Relaxed structures from a DFT study of BMe3 adsorbed on bare cubic TaN(100), distorted

They can include metastable forms and reference structures, such as a clean host or a free molecule. Learned potentials proposed many of the starting structures, and made any amorphous part.

A slab (BC3H9N48Ta48), relaxed in r2SCAN+rVV10 with the first 32 atoms held:
109
Lattice="12.4087 0 0 0 12.4087 0 0 0 26" pbc="T T F"
N 0 0 5
N 3.102 0 5
N 6.204 0 5
N 9.306 0 5
Ta 1.551 1.551 5
Ta 4.653 1.551 5
Ta 7.755 1.551 5
Ta 10.858 1.551 5
N 0 3.102 5
N 3.102 3.102 5
N 6.204 3.102 5
N 9.306 3.102 5
Ta 1.551 4.653 5
Ta 4.653 4.653 5
Ta 7.755 4.653 5
Ta 10.858 4.653 5
N 0 6.204 5
N 3.102 6.204 5
N 6.204 6.204 5
N 9.306 6.204 5
Ta 1.551 7.755 5
Ta 4.653 7.755 5
Ta 7.755 7.755 5
Ta 10.858 7.755 5
N 0 9.306 5
N 3.102 9.306 5
N 6.204 9.306 5
N 9.306 9.306 5
Ta 1.551 10.858 5
Ta 4.653 10.858 5
Ta 7.755 10.858 5
Ta 10.858 10.858 5
N 4.618 1.363 7.1
N 10.854 1.375 7.15
N 1.599 1.737 7.1
N 7.771 1.709 7.138
Ta 9.454 3.096 7.109
N 1.595 4.461 7.098
N 7.765 4.481 7.144
N 4.593 4.838 7.091
N 10.848 4.825 7.143
Ta 9.156 6.196 7.121
N 4.583 7.577 7.104
N 10.838 7.588 7.145
N 1.6 7.949 7.107
N 7.775 7.926 7.149
Ta 9.452 9.327 7.11
N 1.587 10.675 7.097
N 7.756 10.681 7.149
N 10.875 11.031 7.142
N 4.622 11.05 7.103
Ta 9.178 12.389 7.113
Ta 0.159 0.004 7.205
Ta 2.898 -0.001 7.161
Ta 3.319 3.092 7.169
Ta 6.053 3.112 7.206
Ta 12.32 3.099 7.229
Ta 0.145 6.209 7.193
Ta 2.878 6.204 7.166
Ta 6.272 6.191 7.217
Ta 3.312 9.334 7.156
Ta 6.055 9.301 7.189
Ta 12.32 9.304 7.234
Ta 6.301 12.401 7.237
Ta 4.771 1.448 9.217
Ta 7.634 1.415 9.236
Ta 1.433 1.621 9.221
Ta 10.989 1.663 9.245
Ta 10.989 4.534 9.239
Ta 1.429 4.575 9.218
Ta 4.774 7.658 9.221
Ta 7.622 7.651 9.232
Ta 1.427 7.834 9.224
Ta 10.98 7.871 9.242
Ta 10.979 10.745 9.239
Ta 1.438 10.792 9.218
Ta 4.769 10.925 9.223
Ta 7.631 10.961 9.245
N 3.131 3.101 9.339
N 9.323 3.101 9.332
Ta 4.788 4.751 9.277
Ta 7.623 4.777 9.277
N 9.298 6.213 9.333
N 9.309 9.301 9.345
N 3.066 6.212 9.356
N 3.142 9.288 9.351
N 3.065 12.405 9.384
N 9.305 12.402 9.355
N 6.247 3.074 9.488
N 12.371 6.206 9.545
N 6.234 9.309 9.541
N 12.377 12.406 9.556
N 0.031 3.099 9.913
N 0.027 9.314 9.903
N 6.183 12.399 9.914
N 6.203 6.242 10.113
H 4.65 3.961 11.373
H 7.793 4.069 11.448
B 6.17 5.842 11.668
C 4.819 4.911 11.931
H 3.879 5.474 11.915
C 7.553 5.001 12.008
H 8.456 5.622 12.004
H 5.194 7.793 12.32
H 6.95 7.844 12.418
C 6.081 7.186 12.565
H 4.914 4.506 12.944
H 7.462 4.597 13.022
H 6.021 6.975 13.639

A slab (BC3H9N48Ta48), relaxed in r2SCAN+rVV10 with the first 32 atoms held:
109
Lattice="12.4087 0 0 0 12.4087 0 0 0 26" pbc="T T F"
N 0 0 5
N 3.102 0 5
N 6.204 0 5
N 9.306 0 5
Ta 1.551 1.551 5
Ta 4.653 1.551 5
Ta 7.755 1.551 5
Ta 10.858 1.551 5
N 0 3.102 5
N 3.102 3.102 5
N 6.204 3.102 5
N 9.306 3.102 5
Ta 1.551 4.653 5
Ta 4.653 4.653 5
Ta 7.755 4.653 5
Ta 10.858 4.653 5
N 0 6.204 5
N 3.102 6.204 5
N 6.204 6.204 5
N 9.306 6.204 5
Ta 1.551 7.755 5
Ta 4.653 7.755 5
Ta 7.755 7.755 5
Ta 10.858 7.755 5
N 0 9.306 5
N 3.102 9.306 5
N 6.204 9.306 5
N 9.306 9.306 5
Ta 1.551 10.858 5
Ta 4.653 10.858 5
Ta 7.755 10.858 5
Ta 10.858 10.858 5
Ta 9.175 -0.001 7.112
N 4.616 1.362 7.102
N 10.861 1.376 7.143
N 1.595 1.736 7.1
N 7.762 1.717 7.148
Ta 9.45 3.088 7.11
N 1.596 4.46 7.1
N 4.592 4.837 7.093
N 10.842 4.821 7.145
Ta 9.162 6.204 7.114
N 4.592 7.571 7.093
N 10.842 7.588 7.145
N 1.596 7.948 7.1
N 7.768 7.927 7.15
Ta 9.449 9.321 7.11
N 1.595 10.672 7.1
N 7.761 10.691 7.148
N 4.617 11.046 7.102
N 10.862 11.032 7.143
Ta 0.158 0 7.199
Ta 2.894 0 7.16
Ta 6.298 0 7.24
Ta 3.319 3.09 7.17
Ta 6.05 3.108 7.202
Ta 12.319 3.101 7.231
N 7.768 4.482 7.151
Ta 0.146 6.204 7.19
Ta 2.878 6.204 7.171
Ta 6.259 6.205 7.217
Ta 3.319 9.318 7.17
Ta 6.049 9.3 7.202
Ta 12.319 9.307 7.231
Ta 7.632 1.433 9.245
Ta 4.772 1.466 9.222
Ta 1.429 1.621 9.221
Ta 10.98 1.664 9.239
Ta 10.978 4.538 9.241
Ta 1.416 4.57 9.219
Ta 7.63 4.769 9.234
Ta 7.63 7.641 9.234
Ta 1.416 7.839 9.219
Ta 10.978 7.87 9.24
Ta 10.979 10.744 9.239
Ta 1.429 10.788 9.221
Ta 4.772 10.943 9.222
Ta 7.631 10.976 9.245
N 3.125 3.103 9.341
N 9.311 3.107 9.344
Ta 4.78 4.754 9.271
N 3.055 6.203 9.339
N 9.3 6.204 9.343
Ta 4.78 7.653 9.273
N 3.124 9.307 9.339
N 9.311 9.301 9.344
N 3.065 0 9.376
N 9.303 0 9.354
N 6.252 3.092 9.522
N 12.369 6.204 9.539
N 6.252 9.317 9.521
N 12.371 0 9.551
N 6.183 0 9.919
N 0.021 3.096 9.913
N 0.021 9.312 9.913
N 6.231 6.205 10.109
H 3.985 4.618 11.371
H 3.937 7.776 11.36
B 5.79 6.219 11.654
C 4.87 7.575 11.935
H 5.502 3.934 11.998
C 4.905 4.85 11.956
H 5.44 8.508 11.969
H 7.76 5.38 12.416
H 7.733 7.141 12.387
C 7.112 6.253 12.586
H 4.458 4.975 12.948
H 4.438 7.442 12.932
H 6.881 6.269 13.657

A slab (BC3H9N48Ta48), relaxed in r2SCAN+rVV10 with the first 32 atoms held:
109
Lattice="12.4087 0 0 0 12.4087 0 0 0 26" pbc="T T F"
N 0 0 5
N 3.102 0 5
N 6.204 0 5
N 9.306 0 5
Ta 1.551 1.551 5
Ta 4.653 1.551 5
Ta 7.755 1.551 5
Ta 10.858 1.551 5
N 0 3.102 5
N 3.102 3.102 5
N 6.204 3.102 5
N 9.306 3.102 5
Ta 1.551 4.653 5
Ta 4.653 4.653 5
Ta 7.755 4.653 5
Ta 10.858 4.653 5
N 0 6.204 5
N 3.102 6.204 5
N 6.204 6.204 5
N 9.306 6.204 5
Ta 1.551 7.755 5
Ta 4.653 7.755 5
Ta 7.755 7.755 5
Ta 10.858 7.755 5
N 0 9.306 5
N 3.102 9.306 5
N 6.204 9.306 5
N 9.306 9.306 5
Ta 1.551 10.858 5
Ta 4.653 10.858 5
Ta 7.755 10.858 5
Ta 10.858 10.858 5
N 4.64 1.363 7.142
N 10.846 1.366 7.14
N 1.597 1.728 7.101
N 7.797 1.727 7.102
Ta 3.292 3.103 7.12
Ta 9.495 3.102 7.128
N 1.596 4.477 7.101
N 7.798 4.477 7.102
N 4.64 4.842 7.142
N 10.846 4.838 7.14
N 4.64 7.572 7.146
N 10.845 7.561 7.136
N 1.601 7.929 7.106
N 7.82 7.921 7.091
Ta 3.294 9.307 7.129
Ta 9.508 9.307 7.13
N 1.601 10.684 7.106
N 7.82 10.691 7.09
N 4.641 11.042 7.145
N 10.846 11.052 7.138
Ta 0.139 0.003 7.206
Ta 2.924 0.003 7.157
Ta 9.127 0.01 7.174
Ta 6.121 3.103 7.216
Ta 12.325 3.102 7.211
Ta 0.139 6.202 7.207
Ta 2.923 6.201 7.157
Ta 6.35 6.211 7.216
Ta 9.127 6.194 7.174
Ta 6.165 9.307 7.203
Ta 12.335 9.307 7.208
Ta 6.35 12.402 7.216
Ta 1.454 1.605 9.214
Ta 7.656 1.622 9.217
Ta 4.79 1.657 9.244
Ta 10.999 1.651 9.242
Ta 4.79 4.548 9.244
Ta 1.454 4.599 9.214
Ta 7.656 4.584 9.217
Ta 10.999 4.553 9.242
Ta 1.457 7.816 9.218
Ta 4.787 7.857 9.235
Ta 11.011 7.853 9.237
Ta 1.457 10.797 9.218
Ta 4.785 10.758 9.235
Ta 11.011 10.761 9.238
N 9.305 0.003 9.298
N 3.097 6.212 9.317
N 9.305 6.202 9.299
Ta 7.644 7.843 9.272
Ta 7.646 10.771 9.273
N 3.097 12.401 9.316
N 3.131 3.102 9.404
N 9.342 3.102 9.411
N 3.127 9.307 9.404
N 9.356 9.306 9.369
N 6.166 0.01 9.541
N 6.166 6.195 9.542
N 12.391 0.001 9.575
N 12.391 6.203 9.574
N 0.043 3.102 9.893
N 6.238 3.103 9.907
N 0.041 9.306 9.897
N 6.185 9.309 10.102
H 8.471 10.922 11.342
H 8.439 7.687 11.351
B 6.64 9.319 11.64
C 7.528 7.946 11.941
C 7.553 10.681 11.927
H 6.924 7.037 12.011
H 6.965 11.601 11.998
H 4.684 8.467 12.424
H 4.702 10.228 12.397
C 5.328 9.344 12.588
H 7.994 8.088 12.922
H 8.011 10.53 12.91
H 5.571 9.358 13.657

The free adsorbate (BC3H9), relaxed in r2SCAN+rVV10:
13
BC3H9
B 0.003 -0.001 -0.004
C 1.498 0.004 0.467
H 1.555 0.5 1.444
H 2.115 0.624 -0.192
H 1.964 -0.978 0.564
C -0.755 -1.359 -0.199
H -0.586 -2.041 0.64
H -1.828 -1.278 -0.382
H -0.31 -1.87 -1.063
C -0.739 1.354 -0.273
H -1.551 1.457 0.458
H -1.246 1.337 -1.243
H -0.121 2.251 -0.216

A slab (BC3H9N48Ta48), relaxed in rev-vdW-DF2 with the first 32 atoms held:
109
Lattice="12.4534 0 0 0 12.4534 0 0 0 26.0936" pbc="T T F"
N 0 0 5.018
N 3.113 0 5.018
N 6.226 0 5.018
N 9.339 0 5.018
Ta 1.557 1.557 5.018
Ta 4.67 1.557 5.018
Ta 7.783 1.557 5.018
Ta 10.897 1.557 5.018
N 0 3.113 5.018
N 3.113 3.113 5.018
N 6.226 3.113 5.018
N 9.339 3.113 5.018
Ta 1.557 4.67 5.018
Ta 4.67 4.67 5.018
Ta 7.783 4.67 5.018
Ta 10.897 4.67 5.018
N 0 6.226 5.018
N 3.113 6.226 5.018
N 6.226 6.226 5.018
N 9.339 6.226 5.018
Ta 1.557 7.783 5.018
Ta 4.67 7.783 5.018
Ta 7.783 7.783 5.018
Ta 10.897 7.783 5.018
N 0 9.339 5.018
N 3.113 9.339 5.018
N 6.226 9.339 5.018
N 9.339 9.339 5.018
Ta 1.557 10.897 5.018
Ta 4.67 10.897 5.018
Ta 7.783 10.897 5.018
Ta 10.897 10.897 5.018
N 4.652 1.381 7.146
N 1.58 1.735 7.149
N 1.581 4.481 7.148
N 4.619 4.841 7.125
N 4.618 7.612 7.125
N 1.581 7.972 7.147
N 1.58 10.718 7.149
N 4.653 11.072 7.146
Ta 0.134 0 7.242
Ta 2.941 0 7.179
Ta 9.203 -0.001 7.157
N 10.895 1.385 7.161
N 7.788 1.723 7.171
Ta 3.305 3.104 7.192
Ta 6.087 3.124 7.236
Ta 9.481 3.102 7.158
N 7.796 4.503 7.173
N 10.881 4.835 7.164
Ta 0.124 6.227 7.238
Ta 2.922 6.226 7.193
Ta 6.281 6.227 7.226
Ta 9.192 6.226 7.159
N 10.88 7.619 7.164
N 7.796 7.951 7.173
Ta 3.305 9.35 7.192
Ta 6.087 9.329 7.236
Ta 9.481 9.352 7.158
N 7.787 10.729 7.171
N 10.896 11.068 7.161
Ta 6.329 0 7.265
Ta 12.349 3.11 7.258
Ta 12.349 9.342 7.258
Ta 1.463 1.547 9.267
Ta 4.76 1.493 9.264
Ta 7.682 1.461 9.283
Ta 10.984 1.625 9.268
Ta 10.978 4.599 9.268
Ta 1.448 4.668 9.261
Ta 4.776 4.761 9.313
Ta 7.667 4.772 9.272
Ta 4.776 7.691 9.313
Ta 7.668 7.681 9.273
Ta 1.448 7.785 9.261
Ta 10.978 7.854 9.267
Ta 10.984 10.829 9.267
Ta 1.463 10.906 9.267
Ta 4.76 10.96 9.264
Ta 7.682 10.993 9.283
N 9.343 0 9.424
N 3.132 3.112 9.374
N 9.331 3.12 9.396
N 3.062 6.227 9.424
N 9.339 6.226 9.411
N 3.132 9.34 9.374
N 9.331 9.333 9.397
N 3.074 0 9.463
N 6.257 3.105 9.557
N 12.405 6.227 9.636
N 6.258 9.349 9.556
N 12.411 0 9.653
N 0.036 3.109 9.745
N 0.035 9.344 9.745
N 6.205 0 9.85
N 6.252 6.227 10.124
H 3.997 4.593 11.393
H 3.983 7.862 11.393
B 5.809 6.232 11.673
C 4.917 4.86 11.982
C 4.908 7.601 11.976
H 5.523 3.944 12.065
H 5.508 8.522 12.058
H 7.776 5.356 12.431
H 7.768 7.131 12.424
C 7.133 6.241 12.61
H 4.446 5.018 12.968
H 4.443 7.44 12.965
H 6.892 6.245 13.688

A slab (BC3H9N48Ta48), relaxed in vdW-DF2 with the first 32 atoms held:
109
Lattice="12.7711 0 0 0 12.7711 0 0 0 26.7592" pbc="T T F"
N 0 0 5.146
N 3.193 0 5.146
N 6.385 0 5.146
N 9.578 0 5.146
Ta 1.596 1.596 5.146
Ta 4.789 1.596 5.146
Ta 7.981 1.596 5.146
Ta 11.175 1.596 5.146
N 0 3.193 5.146
N 3.193 3.193 5.146
N 6.385 3.193 5.146
N 9.578 3.193 5.146
Ta 1.596 4.789 5.146
Ta 4.789 4.789 5.146
Ta 7.981 4.789 5.146
Ta 11.175 4.789 5.146
N 0 6.385 5.146
N 3.193 6.385 5.146
N 6.385 6.385 5.146
N 9.578 6.385 5.146
Ta 1.596 7.981 5.146
Ta 4.789 7.981 5.146
Ta 7.981 7.981 5.146
Ta 11.175 7.981 5.146
N 0 9.578 5.146
N 3.193 9.578 5.146
N 6.385 9.578 5.146
N 9.578 9.578 5.146
Ta 1.596 11.175 5.146
Ta 4.789 11.175 5.146
Ta 7.981 11.175 5.146
Ta 11.175 11.175 5.146
N 4.736 1.404 7.326
N 1.655 1.812 7.319
Ta 9.705 3.246 7.315
N 1.643 4.619 7.324
N 4.726 4.958 7.318
Ta 9.46 6.317 7.322
N 4.722 7.765 7.31
N 1.656 8.179 7.321
Ta 9.643 9.738 7.336
N 1.648 11.003 7.324
N 4.74 11.35 7.327
Ta 9.522 12.619 7.339
Ta 0.195 0.028 7.411
Ta 2.96 0.015 7.38
N 11.142 1.446 7.361
N 8.043 1.673 7.36
Ta 3.432 3.172 7.381
Ta 6.219 3.171 7.418
N 7.96 4.596 7.409
N 11.2 4.979 7.395
Ta 0.164 6.414 7.405
Ta 2.941 6.397 7.388
N 11.11 7.903 7.355
N 8.022 8.126 7.369
Ta 3.43 9.574 7.384
Ta 6.193 9.55 7.415
N 7.868 11.028 7.382
N 11.299 11.326 7.368
Ta 12.701 3.21 7.489
Ta 6.428 6.361 7.477
Ta 12.724 9.588 7.511
Ta 6.436 12.761 7.518
Ta 7.853 1.432 9.547
Ta 4.95 1.462 9.548
Ta 1.452 1.714 9.535
Ta 11.325 1.744 9.543
Ta 1.434 4.684 9.539
Ta 7.831 7.832 9.522
Ta 1.425 8.114 9.545
Ta 11.302 8.144 9.539
Ta 1.452 11.084 9.548
Ta 4.931 11.278 9.55
N 3.182 0.004 9.602
N 3.196 3.21 9.57
N 9.624 3.191 9.593
Ta 11.315 4.648 9.568
Ta 4.933 4.898 9.557
Ta 7.831 4.924 9.551
N 3.173 6.376 9.575
N 9.531 6.382 9.591
Ta 4.93 7.85 9.551
N 3.193 9.572 9.578
N 9.592 9.578 9.6
Ta 11.311 11.052 9.562
Ta 7.841 11.3 9.573
N 9.566 12.763 9.609
N 12.743 0.012 9.804
N 6.447 3.162 9.78
N 12.716 6.406 9.781
N 6.426 9.573 9.782
N 0.018 3.194 10.285
N 0.011 9.596 10.283
N 6.372 12.758 10.293
N 6.403 6.381 10.488
H 4.29 4.816 11.789
H 4.274 7.951 11.775
B 6.061 6.392 12.119
C 5.18 5.021 12.436
C 5.162 7.755 12.425
H 5.747 8.68 12.448
H 5.774 4.102 12.455
H 8.081 5.525 12.777
H 8.072 7.29 12.76
C 7.45 6.406 12.974
H 4.701 5.11 13.419
H 4.68 7.66 13.406
H 7.262 6.416 14.056
